Relaxed structures from a DFT study of these cases:
- a Si dangling bond (backed by three Si, a centre of the Pb family) with added H near the interface of Si2N2O on Si(001)
- a Si dangling bond (backed by three Si, a centre of the Pb family) near the interface of Si2N2O on Si(001)

They can include metastable forms and reference structures, such as a clean host or a free molecule. Learned potentials proposed many of the starting structures, and made any amorphous part.

A periodic cell (H9N50O25Si161, net moment 1 μB), relaxed in r2SCAN:
245
Lattice="11.5491 0 0 0 11.5491 0 -0.0578 0.2343 28.0609" pbc="T T T"
O 7.352 7.475 0.104
N 11.317 0.229 0.17
N 3.492 3.332 0.358
Si 9.48 3.91 0.715
Si 6.53 11.482 0.671
Si 1.372 0.332 0.893
Si 5.093 3.698 0.916
Si 5.887 7.628 0.865
Si 1.357 7.766 0.908
Si 9.691 0.096 0.984
Si 10.469 7.805 0.991
Si 2.066 4.022 1.139
Si 1.889 9.807 2.038
Si 5.808 1.81 2.099
Si 9.61 5.868 2.075
Si 5.955 9.642 2.097
Si 9.513 2.061 2.247
Si 5.579 5.706 2.181
Si 9.746 9.672 2.251
Si 1.662 2.086 2.411
Si 1.912 5.979 2.365
Si 7.634 5.814 3.445
Si 3.891 9.757 3.374
Si 3.802 1.919 3.477
Si 7.613 1.986 3.59
Si 11.46 5.771 3.592
Si 7.775 9.617 3.572
Si 0.083 9.747 3.614
Si 11.346 2.044 3.736
Si 3.821 5.925 3.684
Si 3.822 0.048 4.875
Si 3.829 3.88 4.865
Si 7.669 3.937 4.891
Si 7.666 7.704 4.917
Si 11.514 7.76 4.908
Si 3.86 7.893 4.906
Si 7.683 11.578 4.915
Si 11.494 0.078 5.005
Si 11.469 3.946 5.046
Si 5.742 3.938 6.241
Si 1.912 7.769 6.245
Si 1.915 0.082 6.273
Si 5.737 0.06 6.265
Si 1.924 3.893 6.267
Si 9.537 3.935 6.336
Si 9.589 7.749 6.298
Si 5.749 7.807 6.31
Si 9.564 11.594 6.336
Si 1.919 1.996 7.649
Si 5.764 2.016 7.606
Si 1.935 5.825 7.609
Si 5.735 5.837 7.634
Si 1.855 9.693 7.594
Si 9.579 1.996 7.666
Si 9.583 5.839 7.69
Si 5.729 9.727 7.68
Si 9.546 9.675 7.685
Si 3.852 2.042 8.985
Si 7.657 2.008 9.015
Si 11.528 2.001 8.996
Si 0.009 5.801 8.982
Si 3.825 5.801 9.007
Si 7.648 5.834 9.029
Si 11.515 9.691 9
Si 3.693 9.716 9.109
Si 7.63 9.722 9.063
H 2.376 9.803 10.059
Si 0.021 7.726 10.316
Si 0 0.092 10.357
Si 7.672 0.122 10.412
Si 3.869 0.187 10.395
Si -0.003 3.9 10.399
Si 3.815 3.906 10.426
Si 7.662 3.903 10.416
Si 3.848 7.705 10.354
Si 7.654 7.762 10.363
Si 9.629 7.73 11.633
Si 9.631 0.106 11.725
Si 1.928 0.182 11.733
Si 1.931 7.745 11.701
Si 5.741 7.717 11.722
Si 5.755 0.14 11.791
Si 1.891 3.899 11.824
Si 5.737 3.882 11.797
Si 9.615 3.894 11.765
Si 1.92 9.743 12.946
Si 9.634 9.656 12.947
Si 5.7 9.677 12.99
Si 5.754 5.81 13.13
Si 1.918 5.868 13.127
Si 9.579 5.861 13.059
Si 9.662 1.982 13.18
Si 1.886 2.003 13.276
Si 5.728 2.02 13.272
Si 7.675 9.543 14.206
Si 3.777 9.7 14.343
Si 0.011 9.827 14.275
Si 11.491 5.989 14.399
Si 7.743 1.942 14.537
Si 3.852 5.801 14.516
Si 7.687 5.774 14.479
Si 3.79 1.992 14.717
Si 11.515 2.045 14.702
Si 7.664 11.367 15.596
Si 3.781 7.806 15.723
Si 7.604 7.751 15.736
Si -0.016 8 15.667
Si 7.831 3.888 15.916
Si -0.002 4.19 15.86
Si 3.8 11.445 15.913
Si 11.441 11.493 15.941
Si 3.81 4.007 16.095
Si 9.562 8.223 16.911
Si 5.85 10.693 16.897
Si 1.857 7.869 17.083
Si 5.654 8.178 17.065
Si 5.9 3.673 17.23
Si 9.37 11.12 17.169
Si 9.742 4.417 17.338
Si 1.8 4.647 17.332
Si 1.829 11.109 17.258
O 9.291 1.01 18.003
N 1.689 6.307 18.032
N 1.907 9.449 17.981
N 9.106 9.591 18.056
N 6.087 2.196 18.266
H 10.087 3.352 18.303
O 5.321 7.27 18.435
O 1.493 3.51 18.497
Si 9.771 6.582 18.468
N 1.932 0.664 18.603
N 6.31 4.697 18.629
Si 6.158 0.498 18.726
N 8.26 7.155 19.092
Si 1.728 2.208 19.422
Si 5.503 5.98 19.427
Si 8.853 1.461 19.487
Si 6.644 3.266 19.509
Si 8.3 8.85 19.48
N 11.021 7.048 19.649
N 4.858 11.214 19.604
Si 3.317 0.346 19.71
Si 1.115 6.558 19.685
Si 1.655 9.457 19.685
N 7.501 0.479 19.875
H 7.915 6.674 19.918
O 6.816 9.386 19.932
N 3.373 2.054 19.965
N 8.243 3.018 19.971
N 4.107 5.139 20.001
O 0.076 9.659 20.029
N 2.105 7.913 20.342
O 10.125 1.168 20.447
N 2.518 10.632 20.605
Si 4.118 3.414 20.666
Si 10.846 8.405 20.724
Si 5.511 10.011 20.748
O 5.71 3.122 20.848
N 1.337 5.314 20.785
O 6.271 6.475 20.835
N 0.808 2.488 20.94
N 9.226 8.789 20.946
Si 2.996 5.473 21.246
N 4.726 8.59 21.434
Si 7.493 0.338 21.592
Si 10.846 2.067 21.594
Si 8.433 3.268 21.687
O 10.045 3.496 21.79
Si 1.338 3.902 21.787
Si 3.074 8.13 21.81
N 3.055 3.878 21.879
N 6.025 11.136 21.988
H 7.693 4.441 22.129
Si 5.906 7.452 22.11
O -0.023 8.2 22.189
Si 2.416 10.78 22.279
N 8.713 10.979 22.338
N 8.035 1.772 22.491
N 3.048 6.582 22.521
Si 8.681 9.295 22.485
N 7.163 8.481 22.75
O 3.607 11.735 22.715
O 1.068 11.422 22.844
N 2.59 9.262 22.989
Si 5.127 0.325 23.217
N 10.748 1.423 23.218
Si 9.133 0.717 23.411
N 5.165 2.036 23.385
H 6.044 2.534 23.422
N 0.801 4.26 23.437
N 5.375 6.388 23.468
H 6.775 8.829 23.628
Si 11.095 8.076 23.749
Si 0.807 1.083 23.893
O 7.939 6.063 23.865
N 10.526 6.499 23.935
N 9.729 9.126 23.918
N 2.194 2.122 23.962
Si 3.769 5.974 23.995
Si 3.869 2.606 24.302
N 3.489 4.314 24.445
Si 11.31 5.101 24.423
Si 6.519 5.964 24.613
Si 2.191 9.363 24.645
Si 1.883 3.675 24.67
Si 9.203 5.944 24.822
N 0.874 8.22 24.848
N 5.392 11.351 24.813
N 8.512 11.565 24.905
N 9.865 4.352 25.013
H 1.78 10.7 24.951
H 5.2 10.404 25.116
O 6.541 4.46 25.218
Si 9.197 10.034 25.283
N 3.202 6.786 25.412
O 0.558 0.714 25.456
O 3.451 9.299 25.74
O 6.428 7.102 25.783
N 0.659 5.536 25.876
Si 1.505 6.985 25.877
N 4.117 2.072 25.971
Si 5.404 0.966 26.07
N 6.849 1.948 26.143
O 8.067 9.189 26.109
O 8.913 6.685 26.241
N 9.781 1.738 26.323
N 1.62 3.24 26.337
O 10.403 10.489 26.286
Si 8.245 0.978 26.368
Si 9.75 3.433 26.442
Si 10.967 0.477 26.545
Si 6.862 3.617 26.593
Si 7.694 7.702 26.606
Si 3.545 7.945 26.652
Si 2.931 2.432 27.145
Si 0.784 4.421 27.258
N 8.356 3.882 27.359
N 1.983 7.673 27.394
O 5.435 11.647 27.458
O 5.768 4.234 27.571
H 10.013 8.184 27.64
N 10.774 3.983 27.695
O 4.711 8.025 27.733
O 2.397 1.012 27.789
N 8.131 0.283 28.003

A periodic cell (H9N50O25Si161, charge -1), relaxed in r2SCAN:
245
Lattice="11.5491 0 0 0 11.5491 0 -0.0578 0.2343 28.0609" pbc="T T T"
O 7.358 7.466 0.103
N 11.32 0.223 0.168
N 3.492 3.314 0.349
Si 9.486 3.899 0.719
Si 6.532 11.47 0.675
Si 1.377 0.318 0.894
Si 5.095 3.676 0.907
Si 5.892 7.612 0.869
Si 1.359 7.754 0.911
Si 9.694 0.085 0.988
Si 10.479 7.792 0.99
Si 2.072 4.007 1.141
Si 1.894 9.794 2.036
Si 5.811 1.794 2.1
Si 9.626 5.853 2.072
Si 5.957 9.63 2.091
Si 9.523 2.05 2.247
Si 5.595 5.671 2.159
Si 9.751 9.657 2.247
Si 1.671 2.07 2.41
Si 1.92 5.966 2.361
Si 7.637 5.786 3.416
Si 3.899 9.738 3.365
Si 3.807 1.902 3.481
Si 7.62 1.972 3.584
Si 11.473 5.759 3.59
Si 7.78 9.602 3.559
Si 0.089 9.726 3.611
Si 11.357 2.024 3.737
Si 3.841 5.895 3.661
Si 3.832 3.864 4.865
Si 7.667 3.923 4.887
Si 7.667 7.672 4.88
Si 11.533 7.744 4.914
Si 3.885 7.86 4.88
Si 3.831 11.574 4.877
Si 7.694 11.564 4.904
Si 11.508 0.056 5.007
Si 11.475 3.93 5.046
Si 5.742 3.928 6.247
Si 1.95 7.744 6.232
Si 1.925 0.06 6.284
Si 5.757 0.052 6.256
Si 1.929 3.88 6.271
Si 9.536 3.918 6.333
Si 9.582 7.706 6.264
Si 5.769 7.79 6.294
Si 9.574 11.584 6.329
Si 1.93 1.98 7.648
Si 5.76 2.002 7.609
Si 1.938 5.815 7.61
Si 5.735 5.834 7.632
Si 9.514 9.627 7.615
Si 1.955 9.653 7.583
Si 9.573 1.977 7.664
Si 9.582 5.825 7.683
Si 5.757 9.713 7.658
Si 11.525 9.349 8.749
Si 3.849 2.027 8.999
Si 7.655 2.006 9.02
Si -0.018 2.054 8.973
Si 0.004 5.777 8.977
Si 3.823 5.813 9.012
Si 7.648 5.823 9.023
Si 3.827 9.716 9.024
Si 7.651 9.715 9.054
H -0.005 10.629 9.753
Si 0 7.656 10.333
Si 3.825 7.755 10.331
Si 3.837 0.132 10.373
Si 7.655 0.119 10.41
Si 0.003 3.9 10.41
Si 3.82 3.908 10.427
Si 7.662 3.905 10.424
Si 7.64 7.757 10.355
Si -0.019 0.463 10.639
Si 9.607 7.746 11.635
Si 5.719 7.731 11.712
Si 1.918 7.779 11.691
Si 5.727 0.141 11.782
Si 1.97 0.228 11.802
Si 9.555 0.157 11.8
Si 1.9 3.908 11.823
Si 5.735 3.887 11.802
Si 9.614 3.903 11.77
Si 5.694 9.686 12.99
Si 9.624 9.669 12.955
Si 1.903 9.76 12.957
Si 5.748 5.823 13.123
Si 1.926 5.889 13.116
Si 9.575 5.875 13.058
Si 9.632 2.022 13.224
Si 1.92 2.043 13.313
Si 5.719 2.024 13.274
Si 7.665 9.56 14.217
Si 3.772 9.715 14.348
Si 0 9.84 14.287
Si 11.496 6.001 14.391
Si 3.854 5.819 14.522
Si 7.68 5.794 14.478
Si 7.717 1.971 14.574
Si -0.031 2.056 14.709
Si 3.81 2.019 14.76
Si 7.655 11.387 15.608
Si 3.783 7.822 15.73
Si 7.6 7.765 15.741
Si -0.017 8.007 15.669
Si 7.816 3.921 15.929
Si 0.006 4.202 15.86
Si 3.804 11.46 15.926
Si 11.438 11.508 15.951
Si 3.821 4.037 16.115
Si 9.562 8.233 16.912
Si 5.846 10.7 16.907
Si 1.857 7.879 17.085
Si 5.654 8.191 17.076
Si 5.9 3.696 17.243
Si 9.367 11.131 17.173
Si 9.741 4.436 17.329
Si 1.804 4.659 17.332
Si 1.828 11.117 17.261
O 9.291 1.02 18.011
N 1.689 6.318 18.039
N 1.904 9.457 17.989
N 9.105 9.601 18.064
N 6.088 2.211 18.279
H 10.075 3.37 18.299
O 5.318 7.277 18.446
O 1.497 3.521 18.502
Si 9.771 6.593 18.466
N 1.929 0.67 18.612
Si 6.155 0.51 18.73
N 6.319 4.708 18.651
N 8.26 7.162 19.096
Si 1.729 2.216 19.422
Si 5.505 5.989 19.436
Si 8.851 1.467 19.493
Si 6.646 3.275 19.522
Si 8.301 8.856 19.482
N 4.857 11.223 19.614
Si 3.315 0.352 19.716
Si 1.115 6.565 19.687
N 11.02 7.054 19.653
Si 1.654 9.463 19.69
N 7.5 0.486 19.881
H 7.919 6.68 19.922
O 6.817 9.392 19.941
N 3.374 2.06 19.97
N 8.245 3.023 19.984
N 4.109 5.146 20.008
O 0.076 9.665 20.04
N 2.106 7.919 20.348
O 10.124 1.172 20.454
N 2.518 10.636 20.611
Si 4.119 3.42 20.67
Si 10.845 8.408 20.728
N 1.335 5.32 20.789
O 6.274 6.484 20.844
Si 5.511 10.017 20.752
N 0.807 2.494 20.941
O 5.711 3.128 20.861
N 9.226 8.789 20.952
Si 2.995 5.478 21.249
N 4.726 8.596 21.441
Si 7.496 0.34 21.596
Si 10.848 2.071 21.599
Si 8.434 3.268 21.698
O 10.047 3.499 21.8
Si 1.337 3.907 21.788
Si 3.074 8.133 21.814
N 3.054 3.883 21.881
N 6.029 11.137 21.993
H 7.694 4.44 22.142
Si 5.907 7.459 22.118
O -0.021 8.198 22.192
Si 2.417 10.78 22.284
N 8.717 10.98 22.34
N 8.037 1.772 22.5
N 3.051 6.585 22.525
Si 8.683 9.297 22.489
O 3.61 11.732 22.722
N 7.164 8.486 22.759
O 1.069 11.421 22.848
N 2.59 9.262 22.994
Si 5.13 0.322 23.221
N 10.751 1.423 23.221
Si 9.136 0.715 23.416
N 5.166 2.033 23.386
H 6.045 2.533 23.425
N 0.804 4.26 23.438
N 5.378 6.387 23.47
H 6.781 8.83 23.641
Si 11.098 8.072 23.751
Si 0.809 1.083 23.896
O 7.943 6.064 23.86
N 10.53 6.495 23.936
N 9.733 9.123 23.919
N 2.195 2.122 23.958
Si 3.772 5.971 23.996
Si 3.869 2.601 24.304
N 3.492 4.311 24.445
Si 11.314 5.098 24.426
Si 6.525 5.96 24.611
Si 1.885 3.674 24.672
Si 2.192 9.359 24.65
Si 9.206 5.938 24.819
N 5.397 11.344 24.814
N 0.877 8.214 24.851
N 8.514 11.557 24.905
N 9.867 4.347 25.009
H 1.78 10.695 24.958
H 5.203 10.398 25.117
O 6.553 4.454 25.21
Si 9.202 10.029 25.285
N 3.206 6.782 25.411
O 0.561 0.709 25.456
O 3.455 9.293 25.741
O 6.434 7.096 25.781
N 0.667 5.528 25.875
Si 1.51 6.978 25.881
N 4.116 2.06 25.967
Si 5.407 0.96 26.071
N 6.853 1.94 26.134
O 8.072 9.181 26.107
O 8.917 6.677 26.238
N 9.784 1.732 26.316
N 1.62 3.23 26.332
O 10.41 10.484 26.283
Si 8.248 0.971 26.37
Si 9.751 3.427 26.441
Si 10.97 0.474 26.547
Si 6.868 3.607 26.587
Si 7.7 7.694 26.608
Si 3.55 7.939 26.656
Si 2.928 2.418 27.142
Si 0.789 4.41 27.262
N 8.358 3.874 27.356
N 1.99 7.666 27.394
O 5.44 11.642 27.456
O 5.758 4.209 27.551
H 10.015 8.174 27.639
N 10.777 3.974 27.689
O 4.721 8.016 27.727
O 2.394 0.996 27.778
N 8.135 0.276 28

A periodic cell (H9N50O25Si161, charge -1), relaxed in r2SCAN:
245
Lattice="11.5491 0 0 0 11.5491 0 -0.0578 0.2343 28.0609" pbc="T T T"
O 7.356 7.477 0.103
N 11.325 0.231 0.168
N 3.499 3.338 0.352
Si 9.492 3.911 0.721
Si 6.536 11.486 0.676
Si 1.381 0.334 0.897
Si 5.1 3.702 0.915
Si 5.891 7.632 0.868
Si 1.363 7.769 0.911
Si 9.7 0.098 0.988
Si 10.477 7.808 0.993
Si 2.074 4.025 1.139
Si 1.897 9.81 2.041
Si 5.816 1.817 2.097
Si 9.622 5.87 2.08
Si 5.962 9.647 2.1
Si 5.585 5.708 2.181
Si 9.526 2.064 2.25
Si 9.756 9.675 2.254
Si 1.67 2.09 2.412
Si 1.92 5.981 2.366
Si 7.641 5.814 3.442
Si 3.897 9.761 3.38
Si 3.81 1.929 3.478
Si 7.621 1.999 3.585
Si 11.472 5.778 3.601
Si 7.785 9.621 3.573
Si 0.092 9.751 3.62
Si 11.359 2.051 3.745
Si 3.828 5.93 3.686
Si 7.693 0.044 4.904
Si 3.831 0.059 4.877
Si 3.826 3.887 4.871
Si 7.677 3.942 4.898
Si 7.682 7.702 4.911
Si 11.533 7.768 4.921
Si 3.866 7.895 4.912
Si 11.511 0.083 5.013
Si 11.474 3.954 5.058
Si 5.742 3.935 6.24
Si 1.932 0.092 6.288
Si 5.756 0.062 6.255
Si 9.569 0.065 6.326
Si 1.925 3.918 6.284
Si 9.599 7.743 6.297
Si 1.928 7.78 6.27
Si 5.768 7.8 6.298
Si 9.542 3.958 6.352
Si 5.76 2.011 7.608
Si 1.905 5.842 7.641
Si 5.734 5.833 7.629
Si 1.905 9.709 7.623
Si 1.914 2.013 7.654
Si 9.586 2.01 7.668
Si 9.619 5.855 7.721
Si 5.76 9.722 7.665
Si 9.566 9.684 7.652
Si 11.526 9.74 8.947
Si 3.845 2.022 8.992
Si 7.657 2.004 9.012
Si 11.528 2.034 9.012
Si 3.821 5.812 9.002
Si 7.65 5.828 9.015
Si 3.822 9.709 9.018
Si 0.012 5.944 9.072
Si 7.661 9.715 9.051
Si -0.018 0.097 10.341
Si 3.844 7.738 10.327
Si 3.834 0.123 10.365
Si 7.661 0.115 10.406
Si 3.815 3.904 10.415
Si 7.665 3.901 10.411
Si -0.005 3.955 10.38
Si 7.625 7.748 10.352
Si 0.008 7.986 10.494
H -0.012 9.371 11.496
Si 1.906 0.145 11.713
Si 1.982 7.724 11.719
Si 5.72 7.728 11.71
Si 9.554 7.693 11.654
Si 9.62 11.636 11.714
Si 5.728 0.119 11.768
Si 1.886 3.887 11.809
Si 5.735 3.88 11.789
Si 9.621 3.881 11.757
Si 9.637 9.632 12.925
Si 1.899 9.721 12.94
Si 5.696 9.675 12.998
Si 1.94 5.844 13.122
Si 5.748 5.813 13.117
Si 9.56 5.833 13.064
Si 1.891 1.98 13.248
Si 9.658 1.965 13.163
Si 5.723 2.005 13.251
Si 7.68 9.549 14.196
Si 3.766 9.708 14.336
Si 0.001 9.815 14.267
Si 11.494 5.987 14.38
Si 7.739 1.933 14.523
Si 3.858 5.795 14.521
Si 7.673 5.769 14.481
Si 3.79 1.982 14.704
Si 11.518 2.026 14.681
Si 7.656 11.366 15.595
Si 3.781 7.809 15.715
Si 7.594 7.755 15.726
Si -0.021 7.994 15.663
Si 0.002 4.182 15.84
Si 7.819 3.879 15.907
Si 3.805 11.444 15.913
Si 11.44 11.478 15.935
Si 3.812 3.997 16.091
Si 9.555 8.215 16.903
Si 5.849 10.693 16.898
Si 1.856 7.864 17.073
Si 5.651 8.177 17.061
Si 5.897 3.662 17.228
Si 1.829 11.106 17.25
Si 9.367 11.116 17.163
Si 9.742 4.412 17.318
Si 1.798 4.638 17.32
O 9.292 1.005 18.006
N 1.691 6.299 18.028
N 1.908 9.445 17.979
N 9.103 9.585 18.055
N 6.086 2.19 18.274
H 10.081 3.35 18.291
O 5.322 7.268 18.438
O 1.491 3.507 18.496
Si 9.768 6.577 18.458
N 1.932 0.66 18.604
N 6.311 4.69 18.629
Si 6.159 0.49 18.726
N 8.262 7.146 19.101
Si 1.728 2.204 19.416
Si 5.506 5.976 19.423
Si 8.853 1.456 19.486
Si 6.643 3.262 19.509
Si 8.302 8.844 19.476
N 11.022 7.043 19.644
N 4.86 11.213 19.614
Si 3.317 0.342 19.707
Si 1.117 6.552 19.676
Si 1.657 9.452 19.679
N 7.503 0.475 19.88
H 7.928 6.669 19.932
O 6.819 9.382 19.938
N 3.373 2.051 19.966
N 8.243 3.014 19.974
N 4.11 5.136 20.001
O 0.08 9.654 20.031
N 2.108 7.908 20.339
O 10.125 1.166 20.45
N 2.519 10.627 20.604
Si 4.119 3.412 20.663
Si 10.848 8.398 20.719
Si 5.514 10.009 20.749
N 1.338 5.313 20.785
O 6.27 6.47 20.837
N 0.809 2.486 20.94
O 5.711 3.121 20.851
N 9.229 8.785 20.945
Si 2.998 5.471 21.243
N 4.728 8.589 21.438
Si 7.496 0.334 21.593
Si 10.848 2.066 21.593
Si 8.433 3.263 21.687
O 10.045 3.494 21.793
Si 1.34 3.901 21.784
Si 3.075 8.127 21.806
N 3.057 3.876 21.877
N 6.03 11.131 21.994
H 7.694 4.436 22.131
Si 5.909 7.451 22.109
O -0.021 8.193 22.187
Si 2.418 10.776 22.276
N 8.717 10.977 22.341
N 8.037 1.769 22.495
N 3.052 6.58 22.52
Si 8.686 9.293 22.483
N 7.168 8.477 22.75
O 3.61 11.726 22.721
O 1.071 11.421 22.843
N 2.588 9.257 22.986
Si 5.131 0.32 23.219
N 10.752 1.421 23.218
Si 9.136 0.715 23.412
N 5.167 2.032 23.385
H 6.046 2.531 23.415
N 0.804 4.258 23.437
N 5.379 6.387 23.469
H 6.782 8.822 23.63
Si 11.099 8.073 23.746
Si 0.811 1.081 23.892
O 7.945 6.063 23.864
N 10.53 6.496 23.935
N 9.734 9.124 23.917
N 2.199 2.12 23.961
Si 3.773 5.973 23.993
Si 3.873 2.604 24.302
N 3.493 4.312 24.443
Si 11.315 5.099 24.424
Si 6.525 5.963 24.613
Si 2.194 9.359 24.642
Si 1.887 3.674 24.669
Si 9.208 5.941 24.822
N 0.878 8.217 24.847
N 5.399 11.351 24.816
H 1.783 10.696 24.949
N 8.516 11.563 24.907
N 9.869 4.35 25.014
H 5.211 10.405 25.121
O 6.551 4.459 25.217
Si 9.204 10.033 25.282
N 3.207 6.784 25.412
O 0.563 0.712 25.455
O 3.456 9.297 25.735
O 6.434 7.101 25.782
N 0.665 5.535 25.874
Si 1.51 6.984 25.878
N 4.122 2.072 25.97
Si 5.411 0.967 26.073
N 6.856 1.949 26.143
O 8.073 9.186 26.106
O 8.917 6.683 26.241
N 9.788 1.738 26.32
N 1.626 3.24 26.335
O 10.411 10.489 26.284
Si 8.252 0.978 26.371
Si 9.755 3.432 26.445
Si 10.974 0.478 26.546
Si 6.87 3.618 26.595
Si 7.699 7.701 26.608
Si 3.55 7.946 26.652
Si 2.937 2.434 27.146
Si 0.792 4.421 27.259
N 8.363 3.881 27.362
N 1.988 7.675 27.392
O 5.444 11.648 27.459
O 5.772 4.239 27.565
H 10.018 8.188 27.641
N 10.782 3.983 27.692
O 4.718 8.03 27.728
O 2.403 1.014 27.788
N 8.139 0.285 28.004

A periodic cell (H9N50O25Si161, charge -1), relaxed in r2SCAN:
245
Lattice="11.5491 0 0 0 11.5491 0 -0.0578 0.2343 28.0609" pbc="T T T"
O 7.355 7.474 0.105
N 11.325 0.227 0.169
N 3.5 3.332 0.354
Si 9.492 3.907 0.724
Si 6.535 11.48 0.677
Si 1.381 0.329 0.896
Si 5.101 3.697 0.92
Si 5.891 7.627 0.871
Si 1.363 7.764 0.914
Si 9.699 0.093 0.989
Si 10.476 7.802 0.997
Si 2.075 4.02 1.141
Si 1.898 9.805 2.042
Si 5.817 1.809 2.101
Si 9.621 5.864 2.085
Si 5.961 9.64 2.101
Si 5.584 5.704 2.187
Si 9.525 2.058 2.252
Si 9.756 9.67 2.256
Si 1.669 2.084 2.41
Si 1.922 5.975 2.367
Si 3.897 9.753 3.382
Si 3.808 1.913 3.475
Si 7.641 5.809 3.45
Si 7.623 1.986 3.591
Si 11.475 5.769 3.602
Si 7.784 9.613 3.574
Si 0.093 9.744 3.621
Si 11.361 2.038 3.743
Si 3.826 5.924 3.692
Si 3.829 0.048 4.88
Si 3.832 3.871 4.863
Si 7.672 3.932 4.902
Si 7.677 7.697 4.916
Si 11.537 7.759 4.921
Si 3.866 7.89 4.919
Si 7.695 11.579 4.913
Si 11.515 0.074 5.015
Si 11.474 3.941 5.054
Si 5.738 3.93 6.247
Si 1.932 0.067 6.294
Si 5.751 0.056 6.255
Si 1.931 3.886 6.269
Si 9.541 3.929 6.348
Si 9.603 7.744 6.292
Si 1.926 7.79 6.279
Si 5.765 7.807 6.306
Si 9.578 11.584 6.332
Si 5.764 2.004 7.612
Si 1.942 5.82 7.606
Si 5.729 5.834 7.63
Si 1.92 1.991 7.656
Si 9.581 1.982 7.673
Si 9.585 5.839 7.697
Si 1.885 9.706 7.664
Si 5.775 9.731 7.673
Si 9.576 9.663 7.679
Si -0.019 1.986 9.009
Si 3.848 2.018 8.997
Si 7.657 1.991 9.026
Si 0.022 5.777 8.981
Si 3.821 5.817 9.015
Si 7.635 5.81 9.026
Si 3.829 9.714 9.01
Si 11.507 9.671 9.037
Si 7.681 9.702 9.068
Si 0.068 7.695 10.303
Si 7.583 7.735 10.341
Si 3.827 7.758 10.332
Si 3.839 0.118 10.367
Si 7.671 0.101 10.415
Si -0.017 3.889 10.406
Si 3.817 3.902 10.419
Si 7.671 3.891 10.419
H 9.62 9.371 10.395
Si 11.525 11.625 10.373
Si 9.615 8 11.443
Si 9.618 0.125 11.749
Si 1.912 0.163 11.721
Si 1.937 7.744 11.702
Si 5.703 7.705 11.717
Si 5.732 0.122 11.77
Si 1.891 3.901 11.816
Si 5.737 3.879 11.793
Si 9.61 3.954 11.787
Si 9.565 6.002 12.962
Si 1.908 9.739 12.953
Si 5.705 9.668 12.986
Si 9.636 9.702 13
Si 5.751 5.806 13.13
Si 1.918 5.868 13.129
Si 9.658 2.019 13.167
Si 1.889 1.997 13.262
Si 5.724 2.006 13.255
Si 7.671 9.542 14.223
Si 3.779 9.695 14.336
Si 0.015 9.832 14.302
Si 7.716 5.783 14.438
Si 11.456 6.001 14.356
Si 7.739 1.95 14.527
Si 3.851 5.793 14.518
Si 3.79 1.986 14.708
Si 11.513 2.055 14.689
Si 7.656 11.378 15.596
Si 7.6 7.737 15.732
Si 3.78 7.803 15.721
Si -0.018 7.988 15.665
Si -0.001 4.21 15.835
Si 7.819 3.906 15.892
Si 3.797 11.442 15.908
Si 11.443 11.509 15.946
Si 3.806 3.999 16.094
Si 9.559 8.222 16.903
Si 5.847 10.697 16.896
Si 1.854 7.866 17.078
Si 5.655 8.176 17.061
Si 5.902 3.676 17.223
Si 9.367 11.122 17.164
Si 9.738 4.422 17.314
Si 1.793 4.644 17.321
Si 1.826 11.111 17.255
O 9.292 1.011 18.006
N 1.694 6.303 18.034
N 1.904 9.449 17.981
N 9.104 9.592 18.056
N 6.09 2.198 18.267
H 10.076 3.356 18.282
O 5.319 7.274 18.441
O 1.485 3.51 18.496
Si 9.77 6.582 18.458
N 1.934 0.663 18.608
N 6.31 4.698 18.63
Si 6.157 0.499 18.724
N 8.263 7.153 19.099
Si 1.728 2.209 19.417
Si 5.505 5.982 19.425
Si 8.852 1.463 19.486
Si 6.644 3.268 19.507
Si 8.303 8.849 19.476
N 11.022 7.046 19.646
N 4.86 11.218 19.613
Si 3.317 0.347 19.711
Si 1.117 6.556 19.679
Si 1.657 9.456 19.682
N 7.501 0.481 19.878
H 7.927 6.673 19.929
O 6.819 9.386 19.938
N 3.373 2.056 19.967
N 8.243 3.02 19.974
N 4.11 5.141 20.003
O 0.08 9.659 20.036
N 2.108 7.912 20.343
O 10.123 1.171 20.451
N 2.52 10.631 20.607
Si 4.119 3.417 20.664
Si 10.848 8.4 20.721
Si 5.514 10.013 20.749
O 5.712 3.124 20.849
N 1.337 5.315 20.788
O 6.271 6.475 20.838
N 0.809 2.489 20.942
N 9.229 8.788 20.946
Si 2.998 5.475 21.246
N 4.728 8.592 21.439
Si 7.495 0.337 21.592
Si 10.847 2.069 21.594
Si 8.432 3.267 21.688
O 10.045 3.497 21.795
Si 1.341 3.903 21.786
Si 3.075 8.13 21.809
N 3.057 3.879 21.88
N 6.03 11.134 21.993
H 7.693 4.439 22.133
Si 5.909 7.454 22.111
O -0.022 8.193 22.189
Si 2.419 10.778 22.279
N 8.716 10.979 22.34
N 8.037 1.772 22.495
N 3.052 6.583 22.523
Si 8.685 9.295 22.483
O 3.61 11.729 22.723
N 7.168 8.479 22.752
O 1.071 11.421 22.846
N 2.59 9.259 22.99
Si 5.131 0.322 23.219
N 10.751 1.423 23.219
Si 9.136 0.717 23.412
N 5.168 2.034 23.386
H 6.046 2.533 23.415
N 0.805 4.259 23.439
N 5.379 6.388 23.47
H 6.782 8.824 23.633
Si 11.098 8.073 23.748
Si 0.81 1.083 23.893
O 7.944 6.062 23.866
N 10.53 6.497 23.938
N 9.734 9.125 23.918
N 2.198 2.121 23.962
Si 3.772 5.974 23.995
Si 3.873 2.605 24.303
N 3.494 4.313 24.445
Si 11.315 5.099 24.426
Si 6.524 5.964 24.614
Si 2.194 9.36 24.646
Si 1.887 3.675 24.672
Si 9.207 5.94 24.824
N 0.877 8.217 24.849
N 5.4 11.351 24.816
N 8.516 11.564 24.907
N 9.869 4.35 25.016
H 1.782 10.696 24.953
H 5.211 10.405 25.12
O 6.55 4.46 25.221
Si 9.203 10.033 25.283
N 3.206 6.784 25.413
O 0.562 0.713 25.456
O 3.455 9.296 25.74
O 6.434 7.104 25.782
N 0.665 5.534 25.877
Si 1.509 6.983 25.88
N 4.122 2.071 25.971
Si 5.411 0.966 26.073
N 6.856 1.949 26.145
O 8.074 9.186 26.109
O 8.916 6.681 26.243
N 9.787 1.737 26.323
N 1.626 3.239 26.337
O 10.411 10.488 26.284
Si 8.252 0.977 26.372
Si 9.756 3.431 26.447
Si 10.973 0.477 26.547
Si 6.87 3.617 26.599
Si 7.699 7.7 26.609
Si 3.549 7.944 26.655
Si 2.937 2.431 27.147
Si 0.792 4.419 27.262
N 8.364 3.88 27.365
N 1.987 7.672 27.395
O 5.443 11.646 27.459
O 5.774 4.236 27.571
H 10.018 8.18 27.644
N 10.782 3.981 27.695
O 4.717 8.023 27.732
O 2.403 1.009 27.786
N 8.138 0.281 28.004
